Relaxed structures: P-3m1 Ta2C(0001) on Cmce Ga(111)

12 cells of Ta2C(0001) on 4 of Ga(111), with [11-20] along [10-1]; the film is strained by +2.0% and +1.7% in the plane and −1.1% along its normal. The learned potential PET-MAD placed the film on the substrate, for up to three pairs of terminations. DFT then relaxed up to 6 Å on each side of the interface, with the rest of the substrate held and the rest of the film rigid, and the same atoms of each slab alone.

The interface (36 C, 64 Ga and 72 Ta atoms), relaxed in r2SCAN+rVV10:
172
Lattice="2.2695 5.9058 0 -15.2971 5.9058 0 0 0 38.4" pbc="T T F"
Ga -8.788 4.574 7.394
Ga -4.397 4.574 7.394
Ga -0.005 4.574 7.394
Ga -10.911 10.48 7.394
Ga -5.362 2.124 7.612
Ga -0.971 2.124 7.612
Ga -11.876 8.03 7.612
Ga -7.485 8.03 7.612
Ga -14.106 6.869 7.761
Ga -9.714 6.869 7.761
Ga -5.322 6.869 7.761
Ga -0.931 6.869 7.761
Ga -6.643 4.241 8.518
Ga -2.251 4.241 8.518
Ga -13.156 10.147 8.518
Ga -8.765 10.147 8.518
Ga -2.09 2.044 10.081
Ga -12.996 7.95 10.081
Ga -8.604 7.95 10.081
Ga -4.212 7.95 10.081
Ga -14.11 5.589 10.348
Ga -9.719 5.589 10.348
Ga -5.327 5.59 10.348
Ga -0.935 5.59 10.348
Ga -7.682 4.309 10.956
Ga -3.29 4.309 10.956
Ga 1.102 4.309 10.956
Ga -9.804 10.215 10.956
Ga -4.386 1.872 11.395
Ga 0.005 1.872 11.395
Ga -10.9 7.777 11.395
Ga -6.509 7.777 11.395
Ga -1.893 5.565 12.88
Ga -6.619 5.673 12.921
Ga -12.96 11.324 12.883
Ga -10.787 5.531 12.968
Ga -2.836 3.121 13.22
Ga -7.777 3.306 13.402
Ga -3.427 7.9 13.504
Ga -9.63 9.046 13.703
Ga -0.863 1.79 13.947
Ga -11.903 7.787 14.007
Ga -14.027 9.103 13.981
Ga -4.461 5.446 14.053
Ga -13.18 5.438 14.273
Ga -7.538 7.79 14.321
Ga 0.072 5.471 14.425
Ga -8.817 5.37 14.587
Ga -4.217 3.274 15.302
Ga -2.833 6.641 15.643
Ga -10.195 9.371 16.333
Ga 0.067 3.424 16.509
Ga -11.847 6.615 16.481
Ga -0.879 0.937 16.578
Ga -12.81 8.976 16.631
Ga -10.22 4.489 16.731
Ga -14.146 5.474 16.656
Ga -4.831 5.477 16.741
Ga -9.174 7.09 16.704
Ga -6.47 7.894 16.705
Ga -7.554 4.896 16.792
Ga -0.967 5.8 16.849
Ga -5.993 2.691 16.902
Ga -2.479 2.979 16.911
Ta -12.401 5.133 18.85
Ta -3.074 6.601 18.825
Ta -14.386 7.586 18.807
Ta -11.282 8.096 18.839
Ta -4.221 3.656 18.919
Ta -6.223 6.12 18.934
Ta -8.174 8.587 18.888
Ta -13.286 10.553 18.879
Ta -2.218 1.189 18.972
Ta -7.391 3.166 18.978
Ta -1.079 4.133 18.959
Ta -9.274 5.621 18.994
C -3.942 1.846 20.127
C -0.775 2.328 20.137
C -2.799 4.807 20.12
C -14.123 5.789 20.096
C -11.015 6.297 20.107
C -4.772 7.252 20.133
C -12.986 8.748 20.099
C -9.875 9.24 20.112
C -9.059 3.821 20.192
C -5.927 4.314 20.153
C 0.339 5.29 20.157
C -7.895 6.795 20.174
Ta -5.63 2.497 21.346
Ta 0.623 3.481 21.35
Ta -4.489 5.462 21.346
Ta -1.386 5.952 21.348
Ta -12.717 6.947 21.313
Ta -11.573 9.896 21.319
Ta -0.51 0.536 21.35
Ta -2.515 3 21.357
Ta -10.756 4.487 21.359
Ta -7.613 4.974 21.392
Ta -9.614 7.452 21.352
Ta -6.486 7.92 21.376
Ta -2.234 1.201 23.777
Ta -7.333 3.169 23.777
Ta -4.216 3.661 23.777
Ta -1.1 4.154 23.777
Ta -12.432 5.138 23.777
Ta -9.316 5.63 23.777
Ta -6.199 6.122 23.777
Ta -3.082 6.614 23.777
Ta -14.415 7.599 23.777
Ta -11.298 8.091 23.777
Ta -8.181 8.583 23.777
Ta -13.28 10.552 23.777
C -3.933 1.855 25.006
C -0.817 2.348 25.006
C -9.032 3.824 25.006
C -5.916 4.316 25.006
C -2.799 4.808 25.006
C 0.318 5.301 25.006
C -14.131 5.793 25.006
C -11.015 6.285 25.006
C -7.898 6.777 25.006
C -4.781 7.269 25.006
C -12.997 8.745 25.006
C -9.88 9.238 25.006
Ta -0.536 0.542 26.235
Ta -5.635 2.511 26.235
Ta -2.518 3.003 26.235
Ta 0.599 3.495 26.235
Ta -10.734 4.48 26.235
Ta -7.617 4.972 26.235
Ta -4.5 5.464 26.235
Ta -1.383 5.956 26.235
Ta -12.716 6.94 26.235
Ta -9.599 7.433 26.235
Ta -6.482 7.925 26.235
Ta -11.581 9.893 26.235
Ta -2.241 1.198 28.649
Ta -7.34 3.167 28.649
Ta -4.223 3.659 28.649
Ta -1.106 4.151 28.649
Ta -12.439 5.136 28.649
Ta -9.322 5.628 28.649
Ta -6.205 6.12 28.649
Ta -3.089 6.612 28.649
Ta -14.421 7.596 28.649
Ta -11.305 8.088 28.649
Ta -8.188 8.581 28.649
Ta -13.287 10.549 28.649
C -3.941 1.853 29.855
C -0.824 2.345 29.855
C -9.04 3.821 29.855
C -5.923 4.314 29.855
C -2.806 4.806 29.855
C 0.311 5.298 29.855
C -14.139 5.79 29.855
C -11.022 6.282 29.855
C -7.905 6.774 29.855
C -4.788 7.267 29.855
C -13.004 8.743 29.855
C -9.887 9.235 29.855
Ta -0.541 0.542 31.083
Ta -5.64 2.51 31.083
Ta -2.523 3.002 31.083
Ta 0.594 3.495 31.083
Ta -10.739 4.479 31.083
Ta -7.622 4.971 31.083
Ta -4.505 5.463 31.083
Ta -1.388 5.955 31.083
Ta -12.721 6.94 31.083
Ta -9.604 7.432 31.083
Ta -6.487 7.924 31.083
Ta -11.586 9.893 31.083

The strained slab of P-3m1 Ta2C(0001) alone (36 C and 72 Ta atoms), relaxed in r2SCAN+rVV10:
108
Lattice="2.2695 5.9058 0 -15.2971 5.9058 0 0 0 25.6" pbc="T T F"
Ta -2.209 1.201 6.706
Ta -7.308 3.17 6.706
Ta -4.191 3.662 6.706
Ta -1.075 4.154 6.706
Ta -12.407 5.138 6.706
Ta -9.29 5.63 6.706
Ta -6.174 6.123 6.706
Ta -3.057 6.615 6.706
Ta -14.389 7.599 6.706
Ta -11.273 8.091 6.706
Ta -8.156 8.583 6.706
Ta -13.255 10.552 6.706
C -3.908 1.857 7.897
C -0.791 2.349 7.897
C -9.007 3.826 7.897
C -5.89 4.318 7.897
C -2.773 4.81 7.897
C 0.344 5.302 7.897
C -14.106 5.794 7.897
C -10.989 6.286 7.897
C -7.872 6.779 7.897
C -4.755 7.271 7.897
C -12.971 8.747 7.897
C -9.854 9.239 7.897
Ta -0.506 0.544 9.125
Ta -5.605 2.513 9.125
Ta -2.489 3.005 9.125
Ta 0.628 3.497 9.125
Ta -10.704 4.481 9.125
Ta -7.588 4.973 9.125
Ta -4.471 5.465 9.125
Ta -1.354 5.958 9.125
Ta -12.687 6.942 9.125
Ta -9.57 7.434 9.125
Ta -6.453 7.926 9.125
Ta -11.552 9.895 9.125
Ta -2.214 1.206 11.572
Ta -7.313 3.174 11.572
Ta -4.196 3.667 11.572
Ta -1.079 4.159 11.572
Ta -12.412 5.143 11.572
Ta -9.295 5.635 11.572
Ta -6.178 6.127 11.572
Ta -3.061 6.62 11.572
Ta -14.394 7.604 11.572
Ta -11.277 8.096 11.572
Ta -8.161 8.588 11.572
Ta -13.259 10.557 11.572
C -3.913 1.861 12.8
C -0.796 2.353 12.8
C -9.012 3.829 12.8
C -5.895 4.321 12.8
C -2.778 4.814 12.8
C 0.338 5.306 12.8
C -14.111 5.798 12.8
C -10.994 6.29 12.8
C -7.877 6.782 12.8
C -4.761 7.274 12.8
C -12.976 8.751 12.8
C -9.86 9.243 12.8
Ta -0.516 0.548 14.029
Ta -5.615 2.516 14.029
Ta -2.498 3.008 14.029
Ta 0.619 3.501 14.029
Ta -10.714 4.485 14.029
Ta -7.597 4.977 14.029
Ta -4.48 5.469 14.029
Ta -1.363 5.961 14.029
Ta -12.696 6.946 14.029
Ta -9.579 7.438 14.029
Ta -6.462 7.93 14.029
Ta -11.561 9.899 14.029
Ta -2.221 1.204 16.443
Ta -7.32 3.172 16.443
Ta -4.203 3.664 16.443
Ta -1.086 4.157 16.443
Ta -12.419 5.141 16.443
Ta -9.302 5.633 16.443
Ta -6.185 6.125 16.443
Ta -3.068 6.617 16.443
Ta -14.401 7.602 16.443
Ta -11.284 8.094 16.443
Ta -8.167 8.586 16.443
Ta -13.266 10.554 16.443
C -3.92 1.858 17.649
C -0.804 2.35 17.649
C -9.02 3.827 17.649
C -5.903 4.319 17.649
C -2.786 4.811 17.649
C 0.331 5.303 17.649
C -14.119 5.795 17.649
C -11.002 6.287 17.649
C -7.885 6.779 17.649
C -4.768 7.272 17.649
C -12.984 8.748 17.649
C -9.867 9.24 17.649
Ta -0.52 0.547 18.877
Ta -5.62 2.516 18.877
Ta -2.503 3.008 18.877
Ta 0.614 3.5 18.877
Ta -10.719 4.484 18.877
Ta -7.602 4.976 18.877
Ta -4.485 5.468 18.877
Ta -1.368 5.961 18.877
Ta -12.701 6.945 18.877
Ta -9.584 7.437 18.877
Ta -6.467 7.929 18.877
Ta -11.566 9.898 18.877
